Relaxed structures: Pna21 ZnSiN2(100) on Pnma Ca2SiO4(110)

2 cells of ZnSiN2(100) on 1 of Ca2SiO4(110), with [001] along [001]; the film is strained by +4.5% and +1.1% in the plane and −1.8% along its normal. The learned potential PET-MAD placed the film on the substrate, for up to three pairs of terminations. DFT then relaxed up to 6 Å on each side of the interface, with the rest of the substrate held and the rest of the film rigid, and the same atoms of each slab alone.

The interface (28 Ca, 56 N, 56 O, 42 Si and 28 Zn atoms), relaxed in r2SCAN+rVV10:
210
Lattice="5.0723 0 0 0 13.0517 0 0 0 53.76" pbc="T T F"
Ca 0.03 1.262 7.266
O 3.685 12.893 8.06
O 3.659 2.364 8.419
O 1.347 1.004 8.974
Si 2.979 0.984 9.029
O 1.413 10.24 9.431
Ca 0.015 12.044 9.789
Ca 5.058 8.549 10.193
Ca 5.025 2.622 10.435
O 3.59 0.774 10.528
Si 2.142 10.373 10.886
O 3.775 10.4 10.854
O 4.145 4.394 11.247
O 4.109 7.088 11.413
O 1.489 11.734 11.566
O 1.511 9.133 11.766
O 1.226 5.731 12.137
Si 4.693 5.706 12.065
O 1.066 2.128 12.281
Ca 2.584 0.362 12.707
Ca 2.495 4.009 12.806
Ca 5.068 10.514 12.915
Ca 2.478 7.415 13.076
O 3.971 5.612 13.557
O 3.821 2.138 13.743
Si 0.371 2.137 13.78
O 3.563 9.212 14.099
O 3.564 11.824 14.141
O 1.028 0.823 14.51
O 1.026 3.435 14.551
O 1.276 10.476 14.862
Si 2.902 10.512 14.884
O 1.508 6.964 15.147
Ca 5.019 5.158 15.592
Ca 2.536 2.189 15.769
Ca 0 8.715 15.769
Ca 0.053 12.271 15.946
O 3.564 10.465 16.391
Si 2.17 6.918 16.654
O 3.796 6.954 16.676
O 4.046 0.943 16.987
O 4.044 3.555 17.028
O 1.508 5.606 17.397
O 1.51 8.218 17.439
O 1.26 2.207 17.75
Si 4.707 2.243 17.771
O 1.028 11.747 18.034
Ca 2.59 9.941 18.479
Ca 2.536 0.446 18.656
Ca 0 6.972 18.656
Ca 2.483 4.003 18.834
O 4.044 2.197 19.278
Si 0.366 11.7 19.541
O 3.812 11.737 19.563
O 3.563 5.726 19.874
O 3.564 8.338 19.916
O 1.028 10.389 20.284
O 1.026 13.001 20.326
O 1.276 6.99 20.637
Si 2.902 7.026 20.659
O 1.508 3.478 20.922
Ca 5.019 1.672 21.366
Ca 0 5.229 21.544
Ca 2.536 11.755 21.544
Ca 0.053 8.786 21.721
O 3.564 6.979 22.166
Si 2.17 3.432 22.428
O 3.796 3.468 22.45
O 4.044 0.069 22.803
O 4.046 10.509 22.761
O 1.517 2.127 23.19
O 1.526 4.729 23.222
Si 4.669 11.8 23.514
O 1.223 11.778 23.679
O 1.084 8.309 23.918
Ca 2.609 6.436 24.392
Ca 2.688 9.795 24.511
Ca 2.811 0.851 24.56
Ca 0.119 3.569 24.6
O 3.951 11.771 24.985
O 3.839 8.143 25.314
Si 0.376 8.149 25.42
O 3.658 4.856 25.761
O 3.849 2.314 26.003
Ca 0.852 11.697 26.04
O 0.97 6.785 26.067
O 0.828 9.499 26.284
O 2.041 0.34 26.577
O 1.403 3.488 26.57
Si 3.032 3.612 26.629
O 4.604 12.631 27.542
Ca 0.225 5.313 27.601
Si 3.018 12.835 27.744
Ca 0.347 1.724 27.862
O 3.512 3.876 28.169
Ca 4.662 10.282 28.197
O 2.513 11.324 28.165
O 2.908 1.084 28.77
Zn 2.587 4.194 29.938
N 0.622 4.485 29.987
N 0.36 10.953 30.199
Zn 2.311 10.991 30.22
N 0.832 7.377 30.315
N 0.754 0.856 30.371
Si 2.474 1 30.372
Si 2.474 7.476 30.589
N 3.411 6.086 30.725
Zn 0.042 2.742 30.916
Si 0.109 5.849 30.87
N 3.279 12.627 30.947
Zn 0.04 9.185 31.04
Si 5.039 12.446 30.975
N 3.042 2.482 31.1
N 3.038 9.009 31.08
N 0.497 5.763 32.611
N 0.472 12.308 32.679
Si 2.553 2.693 32.765
Zn 2.559 5.863 32.766
Si 2.555 9.224 32.804
Zn 2.521 12.469 32.812
N 0.809 2.881 32.887
N 0.817 9.387 32.929
N 3.35 4.129 33.406
N 3.348 10.633 33.423
Si 0.033 4.308 33.511
Si 0.023 10.847 33.526
Zn 0.022 1.077 33.55
Zn 0.033 7.561 33.558
N 3.034 1.26 33.683
N 3.036 7.748 33.653
N 0.498 4.5 35.194
N 0.498 11.026 35.194
Si 2.559 1.051 35.349
Zn 2.56 4.32 35.3
Si 2.559 7.577 35.349
Zn 2.56 10.846 35.3
N 0.809 0.867 35.457
N 0.809 7.393 35.457
N 3.343 6.136 35.977
N 3.343 12.661 35.977
Zn 0.024 2.68 36.136
Si 0.022 5.952 36.087
Zn 0.024 9.206 36.136
Si 0.022 12.478 36.087
N 3.037 2.5 36.244
N 3.037 9.026 36.244
N 0.498 5.765 37.761
N 0.498 12.291 37.761
Si 2.559 2.69 37.917
Zn 2.56 5.946 37.869
Si 2.559 9.216 37.917
Zn 2.56 12.472 37.869
N 0.808 2.874 38.027
N 0.808 9.4 38.027
N 3.345 4.13 38.547
N 3.345 10.656 38.547
Zn 0.024 1.061 38.704
Si 0.023 4.315 38.656
Zn 0.024 7.587 38.704
Si 0.023 10.841 38.656
N 3.033 1.24 38.811
N 3.033 7.766 38.811
N 0.498 4.5 40.331
N 0.498 11.026 40.331
Zn 2.56 4.32 40.437
Zn 2.56 10.846 40.437
Si 2.559 1.051 40.486
Si 2.559 7.577 40.486
N 0.809 0.867 40.593
N 0.809 7.393 40.593
N 3.343 6.136 41.114
N 3.343 12.661 41.114
Si 0.022 5.952 41.223
Si 0.022 12.478 41.223
Zn 0.024 2.68 41.273
Zn 0.024 9.206 41.273
N 3.037 2.5 41.38
N 3.037 9.026 41.38
N 0.507 5.762 42.905
N 0.507 12.288 42.905
Zn 2.577 5.938 43.023
Zn 2.577 12.464 43.023
Si 2.578 2.689 43.061
Si 2.578 9.215 43.061
N 0.816 2.873 43.164
N 0.816 9.399 43.164
Zn 0.007 1.091 43.745
N 3.355 4.131 43.665
Zn 0.007 7.617 43.745
N 3.355 10.657 43.665
Si 0.014 4.3 43.763
Si 0.014 10.826 43.763
N 3.018 1.219 43.919
N 3.018 7.745 43.919
N 0.532 4.506 45.473
N 0.532 11.032 45.473
Si 2.602 1.124 45.668
Zn 2.579 4.283 45.734
Si 2.602 7.65 45.668
Zn 2.579 10.809 45.734
N 0.828 0.904 45.771
N 0.828 7.43 45.771
Si 4.987 6.022 45.962
Si 4.987 12.548 45.962
N 3.354 6.135 46.152
N 3.354 12.66 46.152
Zn 4.942 2.652 46.251
Zn 4.942 9.178 46.251
N 3.061 2.541 46.46
N 3.061 9.067 46.46

The strained slab of Pna21 ZnSiN2(100) alone (56 N, 28 Si and 28 Zn atoms), relaxed in r2SCAN+rVV10:
112
Lattice="5.0723 0 0 0 13.0517 0 0 0 30.24" pbc="T T F"
N 0.542 4.439 6.948
N 0.543 10.965 6.948
N 0.831 0.846 7.245
Zn 2.429 4.33 7.16
N 0.831 7.372 7.245
Zn 2.429 10.855 7.16
Si 2.464 0.959 7.435
Si 2.464 7.485 7.435
N 3.383 6.083 7.635
N 3.383 12.609 7.635
Zn 0.059 2.696 7.668
Si 0.08 5.857 7.733
Zn 0.059 9.222 7.668
Si 0.08 12.382 7.733
N 3.079 2.474 7.931
N 3.079 9 7.931
N 0.495 5.767 9.486
N 0.495 12.293 9.485
Si 2.564 2.684 9.64
Si 2.563 9.209 9.64
N 0.835 2.857 9.743
Zn 2.552 5.893 9.661
N 0.834 9.383 9.743
Zn 2.552 12.418 9.661
N 3.367 4.112 10.24
N 3.366 10.637 10.239
Si 0.053 4.298 10.345
Si 0.053 10.824 10.345
Zn 0.053 1.052 10.376
Zn 0.053 7.578 10.376
N 3.056 1.224 10.5
N 3.056 7.75 10.5
N 0.513 4.485 12.028
N 0.513 11.01 12.028
Zn 2.575 4.304 12.134
Zn 2.575 10.83 12.134
Si 2.573 1.036 12.183
Si 2.573 7.561 12.183
N 0.823 0.851 12.291
N 0.823 7.377 12.291
N 3.358 6.12 12.811
N 3.358 12.646 12.811
Si 0.037 5.936 12.921
Si 0.037 12.462 12.921
Zn 0.039 2.665 12.97
Zn 0.039 9.191 12.97
N 3.052 2.485 13.078
N 3.052 9.01 13.078
N 0.512 5.75 14.595
N 0.512 12.275 14.595
Zn 2.575 5.931 14.703
Zn 2.575 12.456 14.703
Si 2.574 2.674 14.751
Si 2.574 9.2 14.751
N 0.823 2.858 14.861
N 0.823 9.384 14.861
N 3.36 4.114 15.381
N 3.36 10.64 15.381
Zn 0.038 1.045 15.538
Si 0.037 4.299 15.49
Zn 0.038 7.571 15.538
Si 0.037 10.825 15.49
N 3.047 1.224 15.645
N 3.047 7.75 15.645
N 0.513 4.485 17.165
N 0.513 11.01 17.165
Si 2.573 1.036 17.319
Zn 2.575 4.304 17.271
Si 2.573 7.561 17.319
Zn 2.575 10.83 17.271
N 0.823 0.851 17.427
N 0.823 7.377 17.427
N 3.358 6.12 17.948
N 3.358 12.646 17.948
Zn 0.039 2.665 18.107
Si 0.037 5.936 18.057
Zn 0.039 9.191 18.107
Si 0.037 12.462 18.057
N 3.052 2.485 18.214
N 3.052 9.01 18.214
N 0.522 5.747 19.739
N 0.522 12.272 19.739
Si 2.593 2.673 19.895
Zn 2.592 5.922 19.857
Si 2.593 9.199 19.895
Zn 2.592 12.448 19.857
N 0.831 2.858 19.998
N 0.831 9.384 19.998
N 3.37 4.115 20.499
N 3.37 10.641 20.499
Zn 0.021 1.075 20.579
Si 0.029 4.284 20.597
Zn 0.021 7.601 20.579
Si 0.029 10.81 20.597
N 3.032 1.203 20.753
N 3.032 7.729 20.753
N 0.547 4.49 22.307
N 0.547 11.016 22.307
Si 2.617 1.108 22.502
Si 2.617 7.634 22.502
N 0.843 0.888 22.605
Zn 2.594 4.267 22.568
N 0.843 7.414 22.605
Zn 2.594 10.793 22.568
Si 5.002 6.006 22.796
Si 5.002 12.532 22.796
N 3.369 6.119 22.986
N 3.369 12.645 22.986
Zn 4.957 2.636 23.085
Zn 4.957 9.162 23.085
N 3.076 2.525 23.294
N 3.076 9.051 23.294
